Relaxed point defects in Cu2CdGeSeS3 (Cm)

Each is one defect in a periodic cell, named by the atoms that it adds and removes. Nearby atoms may have rearranged, and its site needn't be the most stable one. Unless it was free, the lattice is the bulk crystal's, which may come from another functional.

S in place of one Ge atom (Cd6Cu12Ge5S19Se6, charge +1, atomic moments summing to 0.8 μB), loosely relaxed in r2SCAN:
48
Lattice="3.8936 -7.8618 -5.3063 3.9785 -7.8618 5.3197 -7.8722 -7.8618 -0.0134" pbc="T T T"
S -2.003 -13.585 -4.158
S 1.911 -9.61 -4.202
Cd 2.001 -11.83 -2.918
Cd -1.866 -15.74 -2.78
Ge 1.935 -7.861 -2.784
Ge -2.023 -11.832 -2.723
S 1.763 -15.733 -2.451
S 4.046 -11.788 -1.368
Se -0.153 -19.644 -1.3
S -3.812 -11.862 -1.347
Se -0.116 -11.853 -1.307
S 0.197 -7.874 -1.345
Se 3.8 -7.879 -1.308
Se -4.172 -7.844 -1.253
Se -0.152 -3.853 -1.298
S 0.171 -15.775 -1.114
Se 3.622 -15.716 -1.12
Cu 0.052 -9.787 -0.066
Cu 0.052 -5.933 -0.112
Cu 0.051 -21.731 -0.022
Cu 3.926 -17.839 0.039
Cu -3.968 -13.701 -0.006
Cu 3.953 -13.597 0.027
Cu -3.865 -10.003 -0.018
Cu 3.909 -9.951 -0.02
Cu -3.893 -5.698 -0.028
Cu 0.035 -1.816 0.006
Cu -0.019 -17.676 0.11
Cu 0.014 -13.854 0.099
S -1.918 -5.946 0.893
S -1.922 -9.726 0.961
S -2.003 -13.984 1.13
S 5.915 -13.949 1.115
S -5.878 -10.015 1.126
S 1.958 -17.889 1.235
S -2.032 -17.51 1.152
S 1.971 -13.565 1.227
S 1.965 -9.995 1.179
S 1.944 -5.715 1.176
Cd -1.942 -11.761 2.397
Cd -1.894 -19.672 2.488
Ge -2.027 -15.733 2.563
Cd 2.009 -15.727 2.638
Ge 1.933 -11.762 2.586
Cd 1.906 -7.855 2.574
Ge 1.946 -3.924 2.566
S -3.809 -15.717 3.949
S 0.117 -11.744 3.917

Se in place of one Cu atom (Cd6Cu11Ge6S18Se7, charge +1), relaxed in r2SCAN:
48
Lattice="3.8936 -7.8618 -5.3063 3.9785 -7.8618 5.3197 -7.8722 -7.8618 -0.0134" pbc="T T T"
S 1.887 -9.642 -4.192
S -1.646 -13.593 -3.913
Cd 1.958 -11.783 -2.799
Cd -2.003 -15.904 -2.664
Ge -1.975 -11.679 -2.71
Ge 1.852 -7.935 -2.705
S -3.787 -11.774 -1.378
S 4.049 -11.759 -1.372
Se -0.259 -19.581 -1.332
S 0.145 -15.669 -1.331
Se 3.737 -15.719 -1.288
S 0.077 -7.907 -1.336
Se -4.131 -7.844 -1.294
Se -0.189 -4.042 -1.316
Se -0.148 -11.688 -1.224
Se 3.697 -7.825 -1.213
Cu 0.018 -17.554 -0.091
Cu 3.885 -13.628 -0.076
Cu -3.82 -5.754 -0.098
Cu -0.053 -2.013 -0.076
Cu 3.92 -17.798 -0.004
Cu 0.013 -13.81 -0.045
Cu -3.886 -13.594 -0.014
Cu -3.945 -9.934 -0.02
Cu 3.964 -9.94 -0.007
Cu 0.043 -6.09 0.025
Cu 0.021 -9.672 0.103
Se 0.19 -22.208 0.499
S 1.935 -17.861 1.119
S -1.957 -17.467 1.094
S -1.959 -13.899 1.126
S 1.94 -13.543 1.13
S -5.967 -10.008 1.058
S -2.013 -9.612 1.144
S -1.941 -6.069 1.137
S 1.978 -5.655 1.115
S 5.733 -13.962 1.216
S 1.995 -9.995 1.167
Cd -1.909 -19.566 2.526
Ge -1.955 -15.693 2.486
Cd 1.998 -15.701 2.497
Cd -1.989 -11.751 2.546
Ge 1.923 -11.777 2.547
Ge -2.02 -7.843 2.541
Cd 1.938 -7.787 2.459
Ge 1.922 -3.876 2.514
S -3.785 -15.938 3.845
S 0.15 -11.76 3.937

Se in place of one Cd atom (Cd5Cu12Ge6S18Se7, charge +1, atomic moments summing to 0.8 μB), loosely relaxed in r2SCAN:
48
Lattice="3.8936 -7.8618 -5.3063 3.9785 -7.8618 5.3197 -7.8722 -7.8618 -0.0134" pbc="T T T"
S -2.004 -13.43 -4.16
S 1.908 -9.667 -4.149
Se -2.474 -15.77 -3.223
Cd 1.975 -11.831 -2.762
Ge 1.827 -7.873 -2.801
Ge -2.017 -11.696 -2.71
Se 3.833 -7.875 -1.395
S 0.144 -15.712 -1.345
Se 3.774 -15.714 -1.26
S -3.797 -11.787 -1.327
S 4.085 -11.817 -1.329
S 0.146 -7.866 -1.324
Se -0.181 -3.941 -1.282
Se -0.163 -19.667 -1.222
Se -0.17 -11.767 -1.242
Se -4.13 -7.85 -1.215
Cu 0.046 -21.771 0.042
Cu 3.945 -17.786 0
Cu 0.031 -17.503 -0.044
Cu 0.017 -13.916 -0.027
Cu -3.872 -13.685 -0.02
Cu 3.952 -13.657 0.01
Cu -3.96 -9.955 0.041
Cu 3.993 -9.941 0.002
Cu 0 -9.706 0.014
Cu 0.031 -6.014 0.002
Cu -3.923 -5.739 0.022
Cu 0.003 -1.872 0
S 1.957 -13.568 1.143
S -5.942 -10.183 1.136
S 1.989 -10.02 1.113
S 1.997 -5.782 1.133
S 1.962 -17.819 1.161
S -1.959 -17.488 1.164
S -1.955 -13.948 1.171
S 5.903 -13.938 1.17
S -1.983 -9.637 1.171
S -1.954 -6.098 1.15
Cd -1.907 -19.637 2.542
Cd -1.907 -11.788 2.547
Ge 1.953 -11.795 2.547
Cd 2.024 -7.922 2.546
Ge -1.974 -15.721 2.579
Cd 1.988 -15.687 2.566
Ge -2.005 -7.862 2.588
Ge 1.977 -4.052 2.614
S -3.754 -15.735 3.96
S 0.199 -11.776 3.972

Se in place of one Ge atom (Cd6Cu12Ge5S18Se7, charge +1, atomic moments summing to 0.9 μB), relaxed in r2SCAN:
48
Lattice="3.8936 -7.8618 -5.3063 3.9785 -7.8618 5.3197 -7.8722 -7.8618 -0.0134" pbc="T T T"
S 1.912 -9.627 -4.192
S -1.998 -13.598 -4.143
Cd 2.01 -11.809 -2.851
Ge 1.928 -7.87 -2.776
Cd -1.905 -15.745 -2.728
Ge -2.013 -11.824 -2.737
S 0.167 -7.86 -1.364
Se -0.174 -19.659 -1.273
S -3.792 -11.837 -1.343
Se -0.131 -11.849 -1.286
S 4.065 -11.785 -1.342
Se 3.761 -7.873 -1.279
Se -4.143 -7.843 -1.266
Se -0.159 -3.858 -1.298
Se 3.709 -15.708 -1.161
S 0.052 -15.78 -1.082
Cu 0.058 -9.76 -0.089
Cu 0.09 -5.936 -0.125
Cu 0.049 -21.734 0
Cu 3.936 -17.807 0.007
Cu -3.955 -13.677 -0.008
Cu 3.969 -13.628 0.02
Cu -3.909 -9.973 -0.031
Cu 3.92 -9.942 -0.005
Cu -3.903 -5.723 -0.024
Cu 0.024 -1.828 0.013
Cu -0.041 -17.666 0.107
Cu -0.021 -13.875 0.098
S -1.893 -5.941 0.901
S -1.932 -9.721 0.977
S 5.92 -13.952 1.135
S -5.894 -10.011 1.143
S 1.961 -17.902 1.194
S -2.038 -17.527 1.183
S -2.024 -13.966 1.168
S 1.964 -13.559 1.19
S 1.955 -9.993 1.169
S 1.96 -5.714 1.181
Cd -1.884 -19.687 2.52
Cd -1.942 -11.784 2.482
Ge -2.016 -15.738 2.574
Cd 2.008 -15.731 2.565
Ge 1.938 -11.77 2.564
Se -2.124 -7.863 2.568
Cd 1.968 -7.859 2.579
Ge 1.946 -3.926 2.568
S 0.143 -11.76 3.934
S -3.78 -15.717 3.976

Cu in place of one S atom (Cd6Cu13Ge6S17Se6, charge +1), relaxed in r2SCAN:
48
Lattice="3.8936 -7.8618 -5.3063 3.9785 -7.8618 5.3197 -7.8722 -7.8618 -0.0134" pbc="T T T"
S 1.922 -9.64 -4.181
S -1.966 -13.592 -4.14
Cd 2.056 -11.808 -2.833
Ge 1.974 -7.866 -2.783
Cd -1.771 -15.738 -2.723
Ge 1.729 -15.721 -2.729
Ge -2.019 -11.823 -2.738
Se -0.098 -19.649 -1.313
Se 3.672 -15.706 -1.3
S -3.785 -11.796 -1.339
Se -0.124 -11.794 -1.296
S 4.11 -11.788 -1.326
S 0.23 -7.863 -1.333
Se 3.838 -7.855 -1.299
Se -4.079 -7.849 -1.274
Se -0.138 -3.919 -1.26
Cu 0.178 -15.729 -0.949
Cu 3.961 -17.761 -0.057
Cu 0.08 -21.723 0.015
Cu -3.981 -13.661 -0.028
Cu 3.991 -13.669 -0.043
Cu -3.882 -9.946 0.008
Cu 3.896 -9.929 -0.019
Cu 0.045 -9.726 -0.012
Cu 0.039 -6.01 -0.009
Cu -3.874 -5.761 -0.006
Cu 0.039 -1.841 0.007
Cu -0.042 -17.884 0.286
Cu -0.016 -13.56 0.299
S -2.03 -17.503 1.13
S -2.01 -13.991 1.104
S 5.934 -13.954 1.13
S -1.942 -9.614 1.122
S -1.939 -6.1 1.128
S 2.008 -17.879 1.169
S 2.035 -13.566 1.183
S -5.869 -10.004 1.152
S 1.97 -9.991 1.176
S 1.963 -5.715 1.183
Cd -1.893 -19.695 2.524
Cd -1.842 -11.773 2.451
Ge -1.96 -15.737 2.584
Cd 2.094 -15.729 2.588
Ge 1.983 -11.767 2.586
Cd 2.004 -7.854 2.595
Ge 1.972 -3.918 2.565
S -3.733 -15.717 3.974
S 0.2 -11.786 3.962

Cu in place of one S atom (Cd6Cu13Ge6S17Se6, charge -1), loosely relaxed in r2SCAN:
48
Lattice="3.8936 -7.8618 -5.3063 3.9785 -7.8618 5.3197 -7.8722 -7.8618 -0.0134" pbc="T T T"
S 1.894 -9.655 -4.192
S -1.99 -13.757 -4.023
Cd 1.992 -11.879 -2.891
Ge -2.046 -11.885 -2.801
Ge 1.971 -7.871 -2.811
Cd -1.227 -15.712 -1.964
Se 3.517 -15.718 -1.4
S -3.831 -11.812 -1.388
S 4.035 -11.783 -1.354
S 0.173 -7.901 -1.432
Se 3.852 -7.847 -1.353
Se -0.154 -11.993 -1.342
Se -4.157 -7.869 -1.32
Se -0.175 -3.851 -1.27
Se -0.195 -19.547 -1.216
Cu 1.18 -15.724 -0.819
Cu 0.112 -9.851 -0.203
Cu 0.103 -6.007 -0.159
Cu -4.009 -13.661 -0.065
Cu 3.883 -13.685 -0.075
Cu 3.862 -9.906 -0.057
Cu 3.9 -17.728 -0.043
Cu -3.98 -9.968 -0.023
Cu -3.997 -5.778 -0.034
Cu 0.076 -21.69 0.075
Cu -0.187 -17.46 0.126
Cu -0.204 -14.024 0.102
Cu 0.097 -1.798 0.092
S -1.888 -9.76 0.878
S -1.913 -6.05 0.883
S 1.87 -17.919 1.124
S 5.851 -13.958 1.096
S 1.862 -13.546 1.117
S 1.926 -9.958 1.146
S -2.139 -17.509 1.227
S -2.136 -13.9 1.239
S 1.933 -5.681 1.172
S -5.851 -9.862 1.31
Ge -2.42 -7.911 2.124
Cd 1.994 -15.733 2.471
Cd 5.931 -11.857 2.53
Cd -1.949 -11.682 2.53
Ge -2.084 -15.71 2.595
Ge 1.918 -11.759 2.559
Cd 1.939 -7.836 2.561
Ge 1.94 -3.867 2.561
S -3.835 -15.683 4.008
S 0.133 -11.755 3.972

Cu in place of one S atom (Cd6Cu13Ge6S17Se6, charge -3), loosely relaxed in r2SCAN:
48
Lattice="3.8936 -7.8618 -5.3063 3.9785 -7.8618 5.3197 -7.8722 -7.8618 -0.0134" pbc="T T T"
Cu -1.954 -13.091 -4.776
S 1.927 -9.611 -4.082
Cd -2.375 -15.232 -3.567
Ge -2.104 -11.771 -2.867
Cd 1.932 -11.765 -2.654
Ge 1.938 -7.817 -2.692
S -0.047 -15.734 -1.566
Se -3.971 -15.64 -1.384
Se -0.409 -3.924 -1.362
Se 3.804 -15.834 -1.264
S 4.137 -11.829 -1.336
S -3.853 -11.749 -1.304
S 0.164 -7.777 -1.305
Se -0.068 -19.733 -1.21
Se -0.242 -11.717 -1.234
Se -4.124 -7.998 -1.242
Cu 0.044 -13.939 -0.156
Cu 4.153 -9.878 -0.157
Cu -0.077 -21.946 -0.055
Cu 0.054 -17.494 -0.083
Cu 4.014 -13.715 -0.061
Cu -3.539 -6.076 -0.102
Cu -3.83 -13.62 -0.022
Cu 0.038 -9.658 0.002
Cu 0.098 -5.89 -0.005
Cu 0.033 -1.973 0.017
Cu -3.915 -10.044 0.158
Cu 3.854 -17.729 0.327
S 2.141 -9.894 0.872
S 1.992 -13.532 0.97
S -1.907 -17.516 1.154
S -1.893 -13.934 1.161
S 5.897 -13.913 1.205
S -1.932 -9.667 1.192
S 2.043 -5.692 1.154
S 1.83 -17.531 1.348
S -5.91 -9.978 1.258
S -1.818 -6.095 1.273
Ge 1.529 -11.635 2.333
Cd 1.959 -7.919 2.366
Ge -2 -15.733 2.548
Cd 2.024 -15.399 2.604
Ge -5.842 -11.793 2.584
Cd -1.652 -11.811 2.619
Ge -2.017 -7.909 2.633
Cd 5.851 -11.76 2.704
S 4.033 -8.014 3.862
S -0.345 -11.939 4.76

Cu in place of one S atom (Cd6Cu13Ge6S17Se6, charge -2, atomic moments summing to 0.7 μB), loosely relaxed in r2SCAN:
48
Lattice="3.8936 -7.8618 -5.3063 3.9785 -7.8618 5.3197 -7.8722 -7.8618 -0.0134" pbc="T T T"
Cu -1.873 -13.132 -4.719
S 1.912 -9.611 -4.093
Cd -2.269 -15.262 -3.43
Ge -2.115 -11.752 -2.862
Cd 1.94 -11.762 -2.677
Ge 1.924 -7.819 -2.707
S -0.045 -15.736 -1.573
Se 3.879 -7.785 -1.368
Se -0.387 -3.93 -1.364
Se 3.782 -15.822 -1.261
S -3.845 -11.763 -1.343
S 4.13 -11.818 -1.34
Se -0.26 -11.728 -1.279
S 0.152 -7.791 -1.321
Se -0.094 -19.704 -1.228
Se -4.153 -7.984 -1.204
Cu 0.039 -13.939 -0.154
Cu 4.134 -9.877 -0.15
Cu -3.46 -6.042 -0.173
Cu 0.014 -17.497 -0.086
Cu 4.007 -13.698 -0.069
Cu -0.054 -21.913 -0.012
Cu -3.836 -13.617 -0.024
Cu 0.058 -9.671 -0.012
Cu 0.106 -5.905 -0.02
Cu 0.013 -1.976 0.016
Cu -3.911 -10.062 0.131
Cu 3.833 -17.695 0.299
S 2.132 -9.908 0.896
S 1.983 -13.549 0.975
S -1.932 -17.491 1.167
S -1.895 -13.916 1.161
S 5.894 -13.91 1.2
S -5.911 -10.003 1.221
S -1.931 -9.678 1.175
S 2.044 -5.701 1.16
S 1.796 -17.57 1.336
S -1.799 -6.093 1.266
Ge 1.554 -11.66 2.362
Cd 1.977 -7.927 2.407
Ge -2.004 -15.708 2.553
Cd 1.993 -15.423 2.614
Ge -5.861 -11.8 2.575
Cd -1.666 -11.8 2.626
Ge -2.016 -7.912 2.605
Cd 5.844 -11.751 2.666
S -3.81 -15.838 3.91
S -0.354 -11.924 4.77

Cu in place of one Se atom (Cd6Cu13Ge6S18Se5, charge +1), relaxed in r2SCAN:
48
Lattice="3.8936 -7.8618 -5.3063 3.9785 -7.8618 5.3197 -7.8722 -7.8618 -0.0134" pbc="T T T"
S -2.044 -13.618 -4.134
S 1.924 -9.602 -4.138
Ge -2.037 -11.804 -2.765
Cd 1.95 -11.769 -2.825
Cd -2.084 -15.727 -2.678
Ge 2.098 -7.86 -2.662
S 0.112 -15.734 -1.365
S -3.853 -11.8 -1.396
S 4.075 -11.814 -1.37
Se -0.155 -19.662 -1.29
Se 3.733 -15.713 -1.286
Se -0.195 -11.789 -1.278
Se -4.11 -7.865 -1.309
S 0.217 -7.859 -1.336
Se -0.175 -3.91 -1.296
Cu 3.733 -7.868 -0.957
Cu -0.035 -9.702 -0.052
Cu -0.035 -6.017 -0.057
Cu 0.014 -21.745 -0.005
Cu 3.944 -17.789 0.004
Cu 0.043 -17.588 -0.035
Cu 0.066 -13.881 -0.041
Cu 3.95 -13.643 0.004
Cu -3.975 -9.96 -0.017
Cu -3.963 -5.792 -0.01
Cu -0.007 -1.854 0.002
Cu -3.888 -13.455 0.142
Cu 3.967 -10.131 0.12
S -1.984 -17.456 1.07
S -1.95 -13.972 1.088
S 1.936 -10.003 1.111
S -2.007 -9.63 1.114
S -1.995 -6.073 1.12
S 1.932 -5.722 1.116
S 1.957 -17.893 1.155
S 5.916 -13.985 1.158
S 1.964 -13.574 1.162
S -5.938 -9.979 1.17
Cd 5.913 -11.809 2.444
Cd 2.099 -15.74 2.547
Cd -1.901 -11.78 2.49
Ge -2.011 -7.853 2.522
Cd 2.012 -7.87 2.547
Ge -2.001 -15.72 2.556
Ge 1.942 -11.798 2.56
Ge 1.977 -3.926 2.551
S -3.76 -15.731 3.955
S 0.172 -11.79 3.966

Cu in place of one Se atom (Cd6Cu13Ge6S18Se5, charge -1), loosely relaxed in r2SCAN:
48
Lattice="3.8936 -7.8618 -5.3063 3.9785 -7.8618 5.3197 -7.8722 -7.8618 -0.0134" pbc="T T T"
S 1.771 -9.736 -4.416
S -2.067 -13.716 -3.952
Ge 2.731 -7.883 -3.485
Cd 1.946 -11.704 -2.811
Ge -2.057 -11.846 -2.714
Cd -1.628 -7.883 -2.659
Cd -2.671 -15.695 -1.824
S -0.011 -15.715 -1.353
S 4.044 -11.579 -1.351
Se -0.152 -19.619 -1.263
Se 3.651 -15.69 -1.318
S -3.831 -11.931 -1.269
Se -4.004 -7.889 -1.292
Se -0.131 -3.967 -1.257
Se -0.184 -11.753 -1.236
S 0.408 -7.854 -1.167
Cu 2.628 -7.846 -1.107
Cu 3.794 -13.516 -0.171
Cu 3.742 -17.843 -0.143
Cu 0.048 -21.728 0.034
Cu 0.018 -17.541 0.015
Cu -3.883 -13.925 0.002
Cu 0.047 -13.873 -0.001
Cu -4.04 -9.998 0.005
Cu 3.99 -9.648 0.004
Cu 0.04 -1.862 0.039
Cu -0.013 -9.687 0.079
Cu -0.03 -6.029 0.091
Cu -4.05 -5.859 0.085
S 5.774 -13.861 0.915
S -2.049 -9.632 1.137
S 1.922 -17.883 1.231
S -1.955 -17.532 1.221
S -1.933 -13.961 1.192
S 1.967 -13.617 1.206
S 2 -10.017 1.18
S -2.036 -6.051 1.176
S 1.988 -5.679 1.186
S -5.921 -9.841 1.316
Cd 5.984 -11.916 2.523
Cd -1.918 -11.772 2.512
Ge -5.913 -11.703 2.549
Ge -2.142 -7.853 2.543
Ge -1.904 -15.738 2.592
Ge 1.971 -11.821 2.594
Cd 2.015 -7.852 2.57
S -3.703 -15.726 3.955
S 0.152 -11.892 3.964

Cu in place of one Se atom (Cd6Cu13Ge6S18Se5, charge -3), loosely relaxed in r2SCAN:
48
Lattice="3.8936 -7.8618 -5.3063 3.9785 -7.8618 5.3197 -7.8722 -7.8618 -0.0134" pbc="T T T"
S 1.879 -9.58 -4.175
S -2.113 -13.707 -3.972
Cd 1.924 -11.715 -2.849
Ge -2.072 -11.814 -2.749
Ge 1.852 -7.786 -2.647
Cd -2.462 -15.531 -1.968
S 4.112 -11.79 -1.501
S -0.216 -7.792 -1.538
Se -0.202 -19.724 -1.309
S 0.125 -15.772 -1.331
Se 3.809 -15.789 -1.271
S -3.828 -11.804 -1.304
Se -0.208 -11.817 -1.269
Se -4.111 -7.91 -1.245
Se -0.247 -3.946 -1.184
Cu 3.216 -7.984 -0.814
Cu -0.065 -9.63 -0.175
Cu 0.004 -17.657 -0.057
Cu -3.714 -13.713 -0.108
Cu 3.92 -13.588 -0.127
Cu 4.305 -10.034 -0.125
Cu 3.932 -17.885 0.04
Cu 0.007 -6.094 -0.038
Cu -0.009 -21.792 0.067
Cu 0.075 -13.939 0.064
Cu -3.971 -9.959 0.098
Cu 0.054 -1.897 0.06
Cu -4.017 -5.991 0.231
S 2.144 -9.42 0.464
S 2.04 -5.729 1.026
S 5.805 -13.904 1.092
S 1.996 -13.355 1.097
S 1.92 -17.911 1.162
S -1.936 -9.714 1.193
S -1.967 -6.137 1.243
S -1.878 -17.579 1.266
S -1.897 -13.955 1.262
S -5.901 -9.836 1.318
Cd 1.793 -15.547 2.272
Ge -5.879 -11.782 2.397
Cd 2.029 -7.928 2.437
Ge -2.007 -15.76 2.631
Cd 5.845 -11.915 2.639
Ge 1.76 -11.426 2.61
Ge -1.987 -7.925 2.607
Cd -1.802 -11.793 2.7
S -3.806 -15.76 3.988
S 0.132 -12.009 4.242

Cu in place of one Se atom (Cd6Cu13Ge6S18Se5, charge -2, atomic moments summing to 0.7 μB), loosely relaxed in r2SCAN:
48
Lattice="3.8936 -7.8618 -5.3063 3.9785 -7.8618 5.3197 -7.8722 -7.8618 -0.0134" pbc="T T T"
S 1.868 -9.608 -4.177
S -2.106 -13.655 -4
Cd 1.93 -11.727 -2.814
Ge -2.072 -11.779 -2.74
Ge 1.916 -7.851 -2.65
Cd -2.481 -15.488 -2.09
S -0.1 -7.785 -1.47
S 0.087 -15.765 -1.404
S 4.095 -11.86 -1.433
Se -0.192 -19.693 -1.284
Se 3.796 -15.807 -1.309
S -3.837 -11.798 -1.31
Se -0.211 -11.787 -1.256
Se -4.128 -7.91 -1.236
Se -0.243 -3.914 -1.234
Cu 3.281 -8.061 -0.781
Cu 0.043 -17.59 -0.064
Cu -3.758 -13.715 -0.089
Cu 3.916 -13.699 -0.06
Cu -0.008 -9.636 -0.132
Cu 3.923 -17.885 -0.003
Cu 0.053 -13.938 -0.036
Cu 4.239 -10.197 0.047
Cu -0.027 -6.024 -0.037
Cu -0.016 -21.757 0.075
Cu -3.995 -9.969 0.099
Cu 0.034 -1.879 0.059
Cu -4.024 -5.945 0.184
S 2.169 -9.433 0.576
S 2.015 -5.667 1.026
S 5.831 -13.951 1.145
S 1.959 -13.489 1.097
S 1.939 -17.888 1.159
S -1.86 -17.552 1.239
S -1.907 -13.959 1.209
S -1.945 -9.679 1.156
S -1.978 -6.095 1.205
S -5.932 -9.823 1.328
Cd 1.875 -15.62 2.394
Ge -5.889 -11.748 2.457
Ge 1.77 -11.553 2.524
Cd 2.048 -7.806 2.468
Ge -2.006 -15.737 2.616
Cd 5.856 -11.893 2.613
Cd -1.849 -11.788 2.635
Ge -2.002 -7.897 2.569
S -3.786 -15.736 3.997
S 0.095 -11.985 4.176

Cu in place of one Se atom (Cd6Cu13Ge6S18Se5, charge -4, atomic moments summing to 0.8 μB), loosely relaxed in r2SCAN:
48
Lattice="3.8936 -7.8618 -5.3063 3.9785 -7.8618 5.3197 -7.8722 -7.8618 -0.0134" pbc="T T T"
S 1.852 -9.629 -4.173
S -2.115 -13.737 -3.929
Ge -2.055 -11.834 -2.748
Cd 2.006 -11.715 -2.742
Cd 1.906 -4.047 -2.663
Ge 1.876 -7.864 -2.619
Cd -2.596 -15.733 -1.977
S -0.232 -7.886 -1.578
S 0.093 -15.727 -1.393
Se -0.246 -19.645 -1.277
Se 3.804 -15.761 -1.265
S -3.793 -11.753 -1.285
Se -0.194 -11.795 -1.267
S 4.091 -11.747 -1.339
Se -4.125 -7.88 -1.233
Se -0.217 -3.924 -1.197
Cu 3.094 -7.844 -0.647
Cu -3.563 -13.699 -0.171
Cu 0.001 -17.554 -0.053
Cu 3.956 -13.609 -0.056
Cu 4.313 -9.884 -0.143
Cu -0.009 -9.632 -0.133
Cu -0.042 -6.129 -0.145
Cu 3.936 -17.882 -0.03
Cu 0.071 -13.912 -0.003
Cu 0.014 -21.683 0.059
Cu -3.983 -9.916 0.135
Cu 0.033 -1.854 0.09
Cu -4.016 -5.939 0.249
S 2.154 -9.539 0.601
S 2.131 -6.128 0.629
S 1.933 -17.972 1.113
S 1.993 -13.507 1.114
S 5.848 -13.937 1.151
S -1.928 -9.684 1.207
S -1.935 -6.091 1.227
S -1.872 -17.539 1.293
S -1.854 -13.903 1.272
S -5.93 -9.675 1.326
Cd 1.763 -15.698 2.277
Ge 1.906 -3.952 2.295
Ge 1.787 -11.543 2.507
Cd 2.025 -7.856 2.459
Ge -2.016 -15.709 2.637
Ge -1.99 -7.885 2.601
Cd -1.897 -11.762 2.763
S -3.808 -15.698 4
S 0.108 -12.007 4.201

Cu in place of one Cd atom (Cd5Cu13Ge6S18Se6, charge -1), relaxed in r2SCAN:
48
Lattice="3.8936 -7.8618 -5.3063 3.9785 -7.8618 5.3197 -7.8722 -7.8618 -0.0134" pbc="T T T"
S 1.908 -9.638 -4.155
S -2.019 -13.733 -4.045
Cu -1.896 -15.728 -2.802
Ge -2.052 -11.875 -2.766
Cd 1.983 -11.801 -2.775
Ge 1.976 -7.862 -2.732
S -0.019 -15.733 -1.454
Se -3.95 -15.714 -1.411
Se -0.176 -19.66 -1.255
Se 3.701 -15.724 -1.274
S -3.813 -11.801 -1.329
Se -0.186 -11.797 -1.277
S 4.077 -11.786 -1.328
Se -4.107 -7.86 -1.309
S 0.172 -7.865 -1.346
Se -0.178 -3.911 -1.269
Cu 0.065 -21.755 0.037
Cu 3.937 -17.814 0.004
Cu -0.006 -17.53 -0.045
Cu 0.003 -13.937 -0.047
Cu -3.935 -13.713 -0.048
Cu 3.95 -13.652 0.005
Cu -3.981 -9.938 0.01
Cu 3.941 -9.872 -0.049
Cu 0.006 -9.72 0.001
Cu 0.014 -6.01 -0.006
Cu -3.986 -5.808 0.021
Cu 0.052 -1.857 0.057
S 1.936 -17.935 1.138
S -1.991 -17.503 1.149
S -1.983 -13.952 1.145
S 1.939 -13.585 1.143
S 1.968 -10.003 1.15
S -1.997 -9.643 1.141
S -1.99 -6.088 1.134
S 1.959 -5.665 1.148
S 5.906 -13.951 1.159
S -5.899 -9.852 1.261
Cd -1.909 -19.663 2.532
Cd 2.049 -15.768 2.514
Cd -1.924 -11.796 2.53
Ge -5.918 -11.718 2.539
Cd 1.998 -7.832 2.534
Ge -2.003 -15.727 2.553
Ge 1.939 -11.797 2.557
Ge -2.08 -7.864 2.555
S -3.769 -15.738 3.966
S 0.169 -11.813 3.979

Cu in place of one Ge atom (Cd6Cu13Ge5S18Se6, charge -3), loosely relaxed in r2SCAN:
48
Lattice="3.8936 -7.8618 -5.3063 3.9785 -7.8618 5.3197 -7.8722 -7.8618 -0.0134" pbc="T T T"
S -2.019 -13.609 -4.171
S 1.936 -9.668 -4.121
Cd 1.991 -11.935 -2.866
Ge -2.003 -11.827 -2.76
Ge 1.91 -7.874 -2.757
Cd -1.803 -15.731 -2.676
S -3.794 -11.817 -1.366
S 0.144 -7.858 -1.354
Se -0.175 -19.646 -1.269
S 0.153 -15.721 -1.253
Se 3.7 -15.736 -1.264
Se -0.147 -11.804 -1.288
S 4.069 -11.803 -1.323
Se -4.108 -7.874 -1.279
Se 3.779 -7.857 -1.284
Se -0.174 -3.9 -1.301
Cu 0.014 -21.735 -0.006
Cu 3.97 -17.75 -0.019
Cu 0.021 -17.561 0.015
Cu -0.03 -13.882 0.014
Cu -3.934 -13.658 -0.006
Cu 3.923 -13.715 -0.039
Cu -3.89 -9.976 0.019
Cu 3.939 -9.945 0.005
Cu -0.015 -9.717 -0.001
Cu -0.005 -6.012 -0.001
Cu -3.903 -5.776 -0.005
Cu 0.022 -1.849 0.008
S 1.937 -13.547 1.147
S 1.952 -9.984 1.138
S -1.972 -9.624 1.116
S -1.972 -6.092 1.089
S 1.972 -17.909 1.153
S -2 -17.517 1.169
S 5.893 -13.951 1.161
S -2.013 -13.917 1.207
S -5.898 -10.009 1.152
S 1.948 -5.714 1.155
Cd -1.904 -19.674 2.527
Cd 2.026 -15.728 2.503
Cd -1.911 -11.653 2.453
Cu -2.073 -7.844 2.523
Ge -1.99 -15.722 2.562
Ge 1.921 -11.766 2.553
Ge 1.943 -3.935 2.569
Cd 1.914 -7.864 2.655
S -3.761 -15.729 3.965
S 0.161 -11.776 3.967

Cu in place of one Ge atom (Cd6Cu13Ge5S18Se6, charge -2, atomic moments summing to 0.9 μB), loosely relaxed in r2SCAN:
48
Lattice="3.8936 -7.8618 -5.3063 3.9785 -7.8618 5.3197 -7.8722 -7.8618 -0.0134" pbc="T T T"
S -2.019 -13.602 -4.173
S 1.942 -9.669 -4.114
Cd 1.992 -11.918 -2.849
Ge -2.005 -11.828 -2.758
Cd -1.812 -15.725 -2.697
Ge 1.919 -7.877 -2.75
S -3.795 -11.818 -1.365
Se -0.169 -19.638 -1.275
S 0.182 -15.689 -1.279
Se -0.147 -11.803 -1.294
S 4.072 -11.81 -1.321
Se -4.109 -7.857 -1.283
S 0.15 -7.861 -1.339
Se 3.79 -7.861 -1.285
Se -0.181 -3.91 -1.284
Se 3.711 -15.744 -1.241
Cu 0.017 -21.73 -0.012
Cu 3.976 -17.753 -0.001
Cu 0.02 -17.536 -0.002
Cu -0.041 -13.881 0.014
Cu -3.959 -13.663 -0.003
Cu 3.921 -13.716 -0.025
Cu -3.897 -9.962 -0.005
Cu 3.938 -9.945 0.001
Cu -0.007 -9.729 -0.004
Cu -0.042 -6.004 0.009
Cu -3.908 -5.75 -0.019
Cu 0.023 -1.845 0.005
S -1.988 -17.505 1.149
S -5.896 -10.011 1.149
S 1.959 -9.993 1.147
S -1.973 -9.651 1.097
S -2.016 -6.102 1.113
S 1.97 -17.904 1.16
S 5.897 -13.961 1.16
S -2.02 -13.919 1.191
S 1.935 -13.554 1.155
S 1.928 -5.722 1.167
Cd -1.905 -19.674 2.521
Cd 2.033 -15.73 2.519
Cd -1.905 -11.672 2.454
Cu -2.027 -7.886 2.519
Ge -1.985 -15.716 2.56
Ge 1.916 -11.776 2.556
Ge 1.942 -3.932 2.571
Cd 1.916 -7.876 2.651
S -3.761 -15.727 3.956
S 0.158 -11.759 3.966
